Relaxed structures: P4132 Ta3Al2C(110) on Fm-3m Cu(110)

1 cell of Ta3Al2C(110) on 8 of Cu(110), with [001] along [001]; the film is strained by +1.4% and +1.4% in the plane and −0.6% along its normal. The learned potential PET-MAD placed the film on the substrate, for up to three pairs of terminations. DFT then relaxed up to 6 Å on each side of the interface, with the rest of the substrate held and the rest of the film rigid, and the same atoms of each slab alone.

The interface (24 Al, 12 C, 80 Cu and 36 Ta atoms), relaxed in r2SCAN+rVV10:
152
Lattice="0 7.1388 0 -10.0957 0 0 0 0 40.32" pbc="T T F"
Cu -8.83 1.783 6.96
Cu -6.306 1.783 6.96
Cu -3.782 1.783 6.96
Cu -1.258 1.783 6.96
Cu -8.83 5.352 6.96
Cu -6.306 5.352 6.96
Cu -3.782 5.352 6.96
Cu -1.258 5.352 6.96
Cu -10.092 3.568 8.095
Cu -7.568 3.568 8.095
Cu -5.044 3.568 8.095
Cu -2.52 3.568 8.095
Cu -10.092 7.137 8.095
Cu -7.568 7.137 8.095
Cu -5.044 7.137 8.095
Cu -2.52 7.137 8.095
Cu -8.829 1.785 9.392
Cu -6.305 1.785 9.392
Cu -3.781 1.785 9.392
Cu -1.257 1.785 9.392
Cu -8.829 5.354 9.392
Cu -6.305 5.354 9.392
Cu -3.781 5.354 9.392
Cu -1.257 5.354 9.392
Cu -10.094 0 10.627
Cu -7.57 0 10.627
Cu -5.046 0 10.627
Cu -2.523 0 10.627
Cu -10.094 3.569 10.627
Cu -7.57 3.569 10.627
Cu -5.046 3.569 10.627
Cu -2.523 3.569 10.627
Cu -8.834 1.785 11.866
Cu -6.31 1.785 11.866
Cu -3.786 1.785 11.866
Cu -1.262 1.785 11.866
Cu -8.834 5.354 11.866
Cu -6.31 5.354 11.866
Cu -3.786 5.354 11.866
Cu -1.262 5.354 11.866
Cu -2.531 0.002 13.131
Cu -0.003 0.006 13.06
Cu -10.092 3.569 13.127
Cu -7.562 3.575 13.098
Cu -5.057 3.573 13.134
Cu -5.038 7.127 13.105
Cu -2.539 3.574 13.159
Cu -7.574 7.132 13.171
Cu -6.297 1.74 14.421
Cu -8.8 1.805 14.4
Cu -3.788 1.796 14.422
Cu -1.32 1.821 14.406
Cu -1.269 5.326 14.372
Cu -8.826 5.357 14.446
Cu -6.305 5.381 14.425
Cu -3.764 5.334 14.457
Cu -0.004 0.058 15.42
Cu -7.499 3.575 15.523
Cu -0.043 3.526 15.623
Cu -4.986 3.602 15.646
Cu -5.05 7.101 15.589
Cu -2.522 7.084 15.639
Cu -7.595 0 15.876
Cu -2.512 3.606 15.873
Cu -1.07 5.435 16.803
Cu -3.741 1.689 16.861
Cu -6.381 2.031 16.918
Cu -1.24 1.573 16.955
Cu -8.803 2.055 16.987
Cu -8.692 4.907 17.022
Cu -6.263 5.29 16.983
Cu -3.703 5.499 17.192
Cu -9.543 7.005 17.615
Cu -5.333 0.288 17.919
Cu -4.845 3.511 18.122
Cu -0.268 3.413 18.247
Cu -7.25 3.663 18.675
Cu -2.648 2.526 18.821
Cu -7.727 0.834 18.853
Cu -1.857 5.253 18.995
Al -3.464 7.074 19.345
Al -6.23 6.022 19.463
Ta -0.599 0.814 19.601
Ta -9.183 5.431 19.627
Ta -5.701 1.87 20.284
Al -8.682 2.617 20.405
Ta -3.969 4.289 20.417
Al -1.094 3.521 20.578
Al -2.921 1.701 21.196
Al -6.901 4.388 21.217
C -9.928 6.689 21.154
Ta -7.785 0.095 21.559
Ta -1.954 6.101 21.587
Ta -4.872 6.673 21.929
C -6.117 1.334 22.349
Ta -0.279 1.299 22.418
Ta -9.479 4.911 22.436
C -3.647 4.875 22.422
Ta -4.885 3.077 22.863
Ta -7.804 2.524 23.228
Ta -1.956 3.67 23.255
C -9.921 3.102 23.627
Al -2.901 0.916 23.663
Al -6.857 5.283 23.657
Al -1.09 6.285 24.345
Al -8.663 7.061 24.335
Ta -5.755 0.727 24.463
Ta -4.014 5.467 24.481
Ta -0.689 1.892 25.265
Ta -9.072 4.319 25.268
Al -3.618 2.716 25.416
Al -6.137 3.485 25.416
Al -7.947 1.708 26.106
Al -1.814 4.497 26.108
C -4.881 6.671 26.124
Ta -2.766 0.111 26.518
Ta -6.997 6.093 26.515
Ta -9.931 6.674 26.907
Ta -5.337 1.317 27.351
C -1.091 1.32 27.35
C -8.671 4.886 27.352
Ta -4.424 4.885 27.352
Ta -9.927 3.102 27.794
Ta -2.761 2.524 28.19
Ta -7.003 3.677 28.183
Al -7.944 0.909 28.581
C -4.881 3.103 28.582
Al -1.815 5.294 28.583
Al -6.128 6.295 29.291
Al -3.635 7.043 29.292
Ta -0.665 0.744 29.425
Ta -9.095 5.46 29.423
Ta -5.732 1.883 30.206
Ta -4.028 4.32 30.21
Al -8.66 2.711 30.311
Al -1.099 3.489 30.314
Al -2.903 1.701 31.022
Al -6.858 4.497 31.019
C -9.925 6.671 31.137
Ta -7.806 0.115 31.45
Ta -1.949 6.084 31.451
Ta -4.882 6.668 31.887
Ta -0.285 1.344 32.266
Ta -9.477 4.855 32.267
C -6.191 1.3 32.385
C -3.563 4.904 32.389
Ta -4.876 3.1 32.634
Ta -7.814 2.591 32.923
Ta -1.945 3.611 32.924
C -9.924 3.097 33.345
Al -2.816 0.919 33.442
Al -6.942 5.282 33.441

The strained slab of P4132 Ta3Al2C(110) alone (24 Al, 12 C and 36 Ta atoms), relaxed in r2SCAN+rVV10:
72
Lattice="0 7.1388 0 -10.0957 0 0 0 0 28" pbc="T T F"
Al -6.16 6.383 6.988
Al -3.604 6.97 6.988
Ta -0.538 0.748 7.258
Ta -9.231 5.468 7.257
Ta -5.797 1.924 7.99
Al -8.673 2.658 7.993
Al -1.102 3.562 7.977
Ta -3.971 4.292 7.99
Al -2.936 1.731 8.635
Al -6.831 4.485 8.635
C -9.932 6.678 8.776
Ta -7.796 0.147 9.095
Ta -1.971 6.068 9.097
Ta -4.883 6.678 9.547
C -6.113 1.333 9.969
Ta -0.302 1.317 9.962
Ta -9.466 4.9 9.962
C -3.655 4.882 9.969
Ta -4.883 3.107 10.434
Ta -7.817 2.543 10.802
Ta -1.949 3.673 10.801
Al -2.9 0.934 11.181
C -9.931 3.11 11.182
Al -6.867 5.28 11.182
Al -1.1 6.285 11.888
Al -8.668 7.069 11.887
Ta -5.755 0.74 12.041
Ta -4.012 5.474 12.041
Ta -0.692 1.896 12.821
Ta -9.075 4.323 12.824
Al -3.621 2.721 12.973
Al -6.141 3.49 12.972
Al -7.95 1.713 13.662
Al -1.817 4.502 13.664
C -4.884 6.676 13.68
Ta -2.769 0.116 14.074
Ta -7 6.098 14.071
Ta -9.934 6.679 14.463
Ta -5.34 1.322 14.907
C -1.094 1.325 14.906
C -8.674 4.89 14.908
Ta -4.427 4.89 14.908
Ta -9.93 3.106 15.35
Ta -2.765 2.529 15.746
Ta -7.006 3.681 15.739
Al -7.947 0.914 16.137
C -4.884 3.107 16.138
Al -1.819 5.298 16.139
Al -6.131 6.299 16.847
Al -3.638 7.048 16.848
Ta -0.668 0.749 16.981
Ta -9.099 5.465 16.979
Ta -5.735 1.888 17.762
Ta -4.031 4.325 17.766
Al -8.663 2.716 17.867
Al -1.102 3.494 17.87
Al -2.906 1.706 18.578
Al -6.862 4.501 18.575
C -9.928 6.676 18.693
Ta -7.809 0.12 19.006
Ta -1.952 6.089 19.007
Ta -4.885 6.672 19.443
Ta -0.288 1.348 19.823
Ta -9.48 4.86 19.823
C -6.194 1.305 19.941
C -3.566 4.909 19.945
Ta -4.879 3.105 20.19
Ta -7.817 2.595 20.479
Ta -1.948 3.616 20.48
C -9.927 3.102 20.901
Al -2.819 0.924 20.998
Al -6.946 5.286 20.997

The interface (24 Al, 12 C, 80 Cu and 36 Ta atoms), relaxed in r2SCAN+rVV10:
152
Lattice="0 7.1388 0 -10.0957 0 0 0 0 40.32" pbc="T T F"
Cu -8.83 1.783 6.952
Cu -6.306 1.783 6.952
Cu -3.782 1.783 6.952
Cu -1.258 1.783 6.952
Cu -8.83 5.352 6.952
Cu -6.306 5.352 6.952
Cu -3.782 5.352 6.952
Cu -1.258 5.352 6.952
Cu -10.092 3.568 8.087
Cu -7.568 3.568 8.087
Cu -5.044 3.568 8.087
Cu -2.52 3.568 8.087
Cu -10.092 7.137 8.087
Cu -7.568 7.137 8.087
Cu -5.044 7.137 8.087
Cu -2.52 7.137 8.087
Cu -8.829 1.785 9.384
Cu -6.305 1.785 9.384
Cu -3.781 1.785 9.384
Cu -1.257 1.785 9.384
Cu -8.829 5.354 9.384
Cu -6.305 5.354 9.384
Cu -3.781 5.354 9.384
Cu -1.257 5.354 9.384
Cu -10.094 0 10.62
Cu -7.57 0 10.62
Cu -5.046 0 10.62
Cu -2.523 0 10.62
Cu -10.094 3.569 10.62
Cu -7.57 3.569 10.62
Cu -5.046 3.569 10.62
Cu -2.523 3.569 10.62
Cu -8.834 1.785 11.858
Cu -6.31 1.785 11.858
Cu -3.786 1.785 11.858
Cu -1.262 1.785 11.858
Cu -8.834 5.354 11.858
Cu -6.31 5.354 11.858
Cu -3.786 5.354 11.858
Cu -1.262 5.354 11.858
Cu -5.052 0 13.114
Cu -7.57 3.569 13.116
Cu -5.041 3.565 13.124
Cu -2.524 3.577 13.141
Cu -0.012 3.579 13.128
Cu -7.57 7.135 13.103
Cu -2.528 7.128 13.139
Cu 0.001 7.128 13.097
Cu -8.85 1.794 14.364
Cu -6.301 1.796 14.392
Cu -3.772 1.794 14.429
Cu -1.285 1.784 14.391
Cu -8.833 5.343 14.41
Cu -6.311 5.327 14.4
Cu -3.794 5.359 14.416
Cu -1.264 5.358 14.439
Cu -0.001 7.138 15.545
Cu -7.622 3.547 15.64
Cu -5.074 3.593 15.65
Cu -7.543 7.124 15.556
Cu -5.035 7.117 15.594
Cu -0.042 3.589 15.653
Cu -2.529 3.661 15.672
Cu -2.516 7.085 15.694
Cu -8.816 1.783 16.837
Cu -1.339 1.962 16.846
Cu -6.295 1.825 16.897
Cu -3.867 1.943 16.929
Cu -6.407 5.179 16.93
Cu -9.016 5.235 16.953
Cu -3.782 5.155 17.091
Cu -1.322 4.989 17.618
Cu -0.217 0.12 17.848
Cu -7.668 6.944 17.911
Cu -5.134 6.956 17.948
Cu -2.619 0.241 18.053
Cu -2.568 3.133 18.721
Cu -5.327 3.746 18.662
Cu -10.061 2.606 18.79
Cu -7.493 1.94 18.961
Al -8.163 4.279 19.188
Al -4.355 1.495 19.408
C -1.256 6.316 19.409
Ta -3.41 5.697 19.805
Ta -9.181 6.845 19.999
Ta -6.302 6.276 20.19
Ta -1.673 1.037 20.509
Ta -0.824 4.492 20.502
C -5.012 4.514 20.573
C -7.556 0.959 20.67
Ta -6.293 2.79 21.125
Ta -9.232 2.171 21.448
Ta -3.371 3.325 21.443
Al -4.306 0.575 21.825
C -1.249 2.754 21.793
Al -8.29 4.883 21.797
Al -2.508 5.93 22.52
Al -10.093 6.691 22.571
Ta -7.136 0.394 22.723
Ta -5.437 5.113 22.708
Ta -2.085 1.529 23.458
Ta -0.409 3.959 23.454
Al -5.029 2.352 23.619
Al -7.559 3.148 23.623
Al -9.36 1.361 24.31
Al -3.222 4.135 24.306
C -6.294 6.305 24.332
Ta -8.409 5.732 24.715
Ta -4.178 6.888 24.718
Ta -1.247 6.313 25.107
Ta -6.748 0.956 25.551
C -2.502 0.958 25.551
C -10.083 4.524 25.552
Ta -5.836 4.524 25.552
Ta -1.243 2.74 25.994
Ta -4.173 2.163 26.391
Ta -8.414 3.315 26.383
Al -9.364 0.563 26.794
C -6.293 2.743 26.778
Al -3.221 4.918 26.796
Al -7.557 5.926 27.484
Al -5.032 6.693 27.487
Ta -2.098 0.385 27.636
Ta -0.39 5.098 27.635
Ta -7.152 1.526 28.41
Ta -5.429 3.957 28.412
Al -10.075 2.349 28.554
Al -2.509 3.129 28.556
Al -4.307 1.338 29.265
Al -8.275 4.14 29.261
C -1.241 6.31 29.292
Ta -3.344 5.734 29.636
Ta -9.239 6.886 29.638
Ta -6.293 6.308 30.021
C -7.525 0.936 30.47
Ta -1.704 0.974 30.502
C -5.053 4.546 30.472
Ta -0.785 4.504 30.501
Ta -6.29 2.739 30.9
Ta -9.19 2.152 31.321
Ta -3.395 3.328 31.323
C -1.244 2.736 31.725
Al -4.34 0.541 31.79
Al -8.242 4.935 31.783
Ta -7.22 0.351 32.44
Ta -5.361 5.119 32.445
Al -10.083 6.772 32.549
Al -2.498 5.837 32.554
Ta -2.032 1.519 33.21
Ta -0.448 3.951 33.206
Al -4.971 2.462 33.457
Al -7.599 3.02 33.451

The strained slab of P4132 Ta3Al2C(110) alone (24 Al, 12 C and 36 Ta atoms), relaxed in r2SCAN+rVV10:
72
Lattice="0 7.1388 0 -10.0957 0 0 0 0 28" pbc="T T F"
Al -4.266 1.251 7.016
Al -8.323 4.207 7.015
C -1.247 6.298 7.148
Ta -3.369 5.795 7.538
Ta -9.22 6.802 7.537
Ta -6.294 6.299 7.783
C -7.594 0.964 8.028
C -4.995 4.494 8.028
Ta -1.705 0.932 8.152
Ta -0.789 4.526 8.152
Ta -6.295 2.728 8.512
Ta -9.219 2.14 8.964
Ta -3.37 3.317 8.965
C -1.247 2.729 9.309
Al -4.32 0.537 9.439
Al -8.269 4.921 9.439
Al -2.504 5.912 10.123
Al -10.086 6.684 10.123
Ta -7.166 0.364 10.227
Ta -5.423 5.093 10.227
Ta -2.083 1.521 11.015
Ta -0.411 3.937 11.016
Al -5.041 2.351 11.14
Al -7.548 3.106 11.138
Al -9.359 1.352 11.855
Al -3.229 4.105 11.857
C -6.295 6.297 11.851
Ta -8.411 5.72 12.257
Ta -4.18 6.876 12.26
Ta -1.248 6.301 12.649
Ta -6.75 0.944 13.093
C -2.504 0.946 13.092
C -10.085 4.512 13.094
Ta -5.838 4.512 13.094
Ta -1.245 2.728 13.536
Ta -4.175 2.151 13.932
Ta -8.416 3.303 13.925
Al -9.366 0.551 14.336
C -6.295 2.73 14.32
Al -3.222 4.906 14.338
Al -7.559 5.914 15.026
Al -5.033 6.681 15.029
Ta -2.099 0.372 15.177
Ta -0.392 5.086 15.176
Ta -7.154 1.514 15.951
Ta -5.431 3.944 15.954
Al -10.077 2.337 16.096
Al -2.51 3.116 16.098
Al -4.309 1.326 16.807
Al -8.277 4.128 16.803
C -1.243 6.298 16.833
Ta -3.345 5.722 17.177
Ta -9.24 6.874 17.18
Ta -6.295 6.295 17.563
C -7.527 0.924 18.012
Ta -1.706 0.961 18.044
C -5.054 4.533 18.014
Ta -0.787 4.492 18.043
Ta -6.292 2.727 18.442
Ta -9.192 2.14 18.863
Ta -3.397 3.316 18.865
Al -4.342 0.529 19.332
C -1.246 2.724 19.267
Al -8.244 4.923 19.325
Ta -7.222 0.339 19.981
Ta -5.363 5.107 19.987
Al -2.5 5.825 20.096
Al -10.085 6.76 20.091
Ta -0.45 3.939 20.748
Ta -2.034 1.507 20.751
Al -4.973 2.45 20.999
Al -7.601 3.008 20.993

The interface (24 Al, 12 C, 80 Cu and 36 Ta atoms), relaxed in r2SCAN+rVV10:
152
Lattice="0 7.1388 0 -10.0957 0 0 0 0 40.32" pbc="T T F"
Cu -8.83 1.783 6.95
Cu -6.306 1.783 6.95
Cu -3.782 1.783 6.95
Cu -1.258 1.783 6.95
Cu -8.83 5.352 6.95
Cu -6.306 5.352 6.95
Cu -3.782 5.352 6.95
Cu -1.258 5.352 6.95
Cu -10.092 3.568 8.085
Cu -7.568 3.568 8.085
Cu -5.044 3.568 8.085
Cu -2.52 3.568 8.085
Cu -10.092 7.137 8.085
Cu -7.568 7.137 8.085
Cu -5.044 7.137 8.085
Cu -2.52 7.137 8.085
Cu -8.829 1.785 9.382
Cu -6.305 1.785 9.382
Cu -3.781 1.785 9.382
Cu -1.257 1.785 9.382
Cu -8.829 5.354 9.382
Cu -6.305 5.354 9.382
Cu -3.781 5.354 9.382
Cu -1.257 5.354 9.382
Cu -10.094 0 10.617
Cu -7.57 0 10.617
Cu -5.046 0 10.617
Cu -2.523 0 10.617
Cu -10.094 3.569 10.617
Cu -7.57 3.569 10.617
Cu -5.046 3.569 10.617
Cu -2.523 3.569 10.617
Cu -8.834 1.785 11.856
Cu -6.31 1.785 11.856
Cu -3.786 1.785 11.856
Cu -1.262 1.785 11.856
Cu -8.834 5.354 11.856
Cu -6.31 5.354 11.856
Cu -3.786 5.354 11.856
Cu -1.262 5.354 11.856
Cu -2.514 0.002 13.129
Cu -0.001 -0.001 13.123
Cu -7.59 3.567 13.12
Cu -5.046 3.571 13.117
Cu -2.506 3.57 13.132
Cu -7.58 7.129 13.12
Cu -5.045 7.135 13.072
Cu -0.002 3.565 13.155
Cu -8.835 1.78 14.402
Cu -6.314 1.797 14.359
Cu -3.768 1.799 14.371
Cu -8.842 5.331 14.444
Cu -6.321 5.333 14.366
Cu -3.773 5.331 14.393
Cu -1.256 5.345 14.414
Cu -1.263 1.801 14.466
Cu -5.05 7.133 15.467
Cu -0.009 -0.001 15.605
Cu -7.563 3.571 15.644
Cu -5.03 3.566 15.636
Cu -7.583 7.131 15.618
Cu -2.52 7.12 15.632
Cu -10.08 3.549 15.721
Cu -2.507 3.568 15.683
Cu -6.281 1.884 16.859
Cu -3.742 1.852 16.898
Cu -6.285 5.268 16.895
Cu -8.823 1.91 16.951
Cu -3.806 5.205 16.988
Cu -1.215 5.18 16.978
Cu -8.782 5.257 17.035
Cu -1.265 1.869 17.122
Cu -5.021 0.031 17.751
Cu -10.009 7.124 17.915
Cu -7.465 0.129 17.991
Cu -2.488 6.943 17.99
Cu -7.498 3.588 18.327
Cu -5.071 3.448 18.422
Cu -2.606 3.514 18.437
Cu -10.065 3.587 18.614
Ta -5.941 5.802 19.642
Ta -3.877 1.165 19.665
Al -8.71 6.491 19.824
Al -1.142 0.369 19.873
Al -6.763 1.423 20.107
Al -3.037 5.536 20.15
C -9.948 3.447 20.601
Ta -1.914 2.928 20.916
Ta -7.884 3.976 20.905
Ta -4.889 3.472 21.154
Ta -9.466 1.602 21.619
Ta -0.34 5.292 21.629
C -3.649 1.693 21.677
C -6.168 5.226 21.651
Ta -4.906 7.02 22.067
Ta -1.975 0.482 22.497
Ta -7.84 6.422 22.48
Al -6.874 2.023 22.792
Al -2.934 4.881 22.811
C -9.954 7.021 22.9
Al -1.123 3.081 23.6
Al -8.681 3.821 23.594
Ta -4.036 2.261 23.716
Ta -5.78 4.647 23.707
Ta -9.094 1.095 24.505
Ta -0.72 5.812 24.507
Al -6.17 0.28 24.642
Al -3.65 6.629 24.647
Al -1.842 1.28 25.348
Al -7.975 5.63 25.346
C -4.909 3.454 25.364
Ta -7.025 2.876 25.755
Ta -2.794 4.033 25.758
Ta -9.959 3.457 26.146
C -8.699 1.668 26.592
Ta -4.452 1.668 26.591
Ta -5.365 5.239 26.591
C -1.119 5.242 26.59
Ta -9.955 7.023 27.034
Ta -7.03 0.46 27.423
Ta -2.789 6.446 27.43
Al -1.837 2.062 27.836
Al -7.98 4.846 27.834
C -4.91 7.026 27.818
Al -6.173 3.07 28.524
Al -3.648 3.838 28.527
Ta -9.109 2.232 28.68
Ta -0.708 4.677 28.683
Ta -4.039 1.086 29.462
Ta -5.775 5.823 29.459
Al -1.137 0.26 29.57
Al -8.675 6.644 29.566
Al -6.898 1.317 30.344
C -9.953 3.454 30.291
Al -2.919 5.589 30.346
Ta -1.954 2.847 30.638
Ta -7.859 4.059 30.637
Ta -4.909 3.451 31.017
C -3.675 1.71 31.514
C -6.14 5.196 31.511
Ta -9.48 1.81 31.671
Ta -0.337 5.095 31.671
Ta -4.908 7.019 31.978
Ta -1.956 0.484 32.236
Ta -7.861 6.425 32.232
C -9.956 7.019 32.381
Al -6.804 1.947 32.954
Al -3.002 4.949 32.951
Ta -3.961 2.349 33.437
Ta -5.846 4.546 33.431
Al -1.215 2.978 33.458
Al -8.592 3.925 33.453

The strained slab of P4132 Ta3Al2C(110) alone (24 Al, 12 C and 36 Ta atoms), relaxed in r2SCAN+rVV10:
72
Lattice="0 7.1388 0 -10.0957 0 0 0 0 26.88" pbc="T T F"
Al -1.201 0.302 6.561
Ta -3.972 0.944 6.602
Ta -5.817 5.899 6.601
Al -8.587 6.54 6.56
Al -6.778 1.36 7.076
Al -3.011 5.483 7.076
C -9.942 3.422 7.588
Ta -1.947 2.822 7.776
Ta -7.843 4.021 7.776
Ta -4.894 3.422 8.007
Ta -9.448 1.545 8.39
Ta -0.34 5.299 8.39
C -3.668 1.606 8.518
C -6.121 5.238 8.517
Ta -4.894 6.991 9.027
Ta -1.933 0.468 9.358
Ta -7.856 6.375 9.357
Al -6.886 2.005 9.683
Al -2.903 4.838 9.683
C -9.942 6.991 9.71
Al -1.109 3.047 10.434
Al -8.68 3.796 10.433
Ta -4.007 2.234 10.565
Ta -5.782 4.609 10.564
Ta -9.108 1.071 11.336
Ta -0.681 5.772 11.336
Al -6.163 0.249 11.515
Al -3.624 6.594 11.517
Al -1.827 1.247 12.194
C -4.894 3.421 12.21
Al -7.961 5.597 12.192
Ta -7.011 2.843 12.601
Ta -2.78 4 12.604
Ta -9.944 3.424 12.992
C -8.685 1.636 13.438
Ta -4.438 1.635 13.437
Ta -5.35 5.206 13.437
C -1.104 5.209 13.436
Ta -9.94 6.991 13.88
Ta -7.016 0.427 14.268
Ta -2.775 6.413 14.276
Al -1.822 2.03 14.682
Al -7.966 4.813 14.679
C -4.895 6.993 14.664
Al -6.159 3.038 15.37
Al -3.633 3.805 15.373
Ta -9.094 2.199 15.526
Ta -0.693 4.644 15.529
Ta -4.025 1.053 16.308
Ta -5.76 5.79 16.305
Al -1.123 0.227 16.415
Al -8.661 6.612 16.412
C -9.939 3.421 17.137
Al -6.884 1.284 17.19
Al -2.905 5.556 17.192
Ta -1.94 2.815 17.484
Ta -7.845 4.026 17.483
Ta -4.895 3.418 17.863
C -3.66 1.677 18.36
C -6.125 5.163 18.357
Ta -9.466 1.777 18.516
Ta -0.323 5.062 18.516
Ta -4.894 6.986 18.824
Ta -1.941 0.451 19.082
Ta -7.847 6.392 19.078
C -9.942 6.987 19.227
Al -6.79 1.914 19.8
Al -2.988 4.916 19.797
Ta -3.947 2.316 20.282
Al -1.201 2.945 20.303
Al -8.578 3.892 20.299
Ta -5.832 4.513 20.277
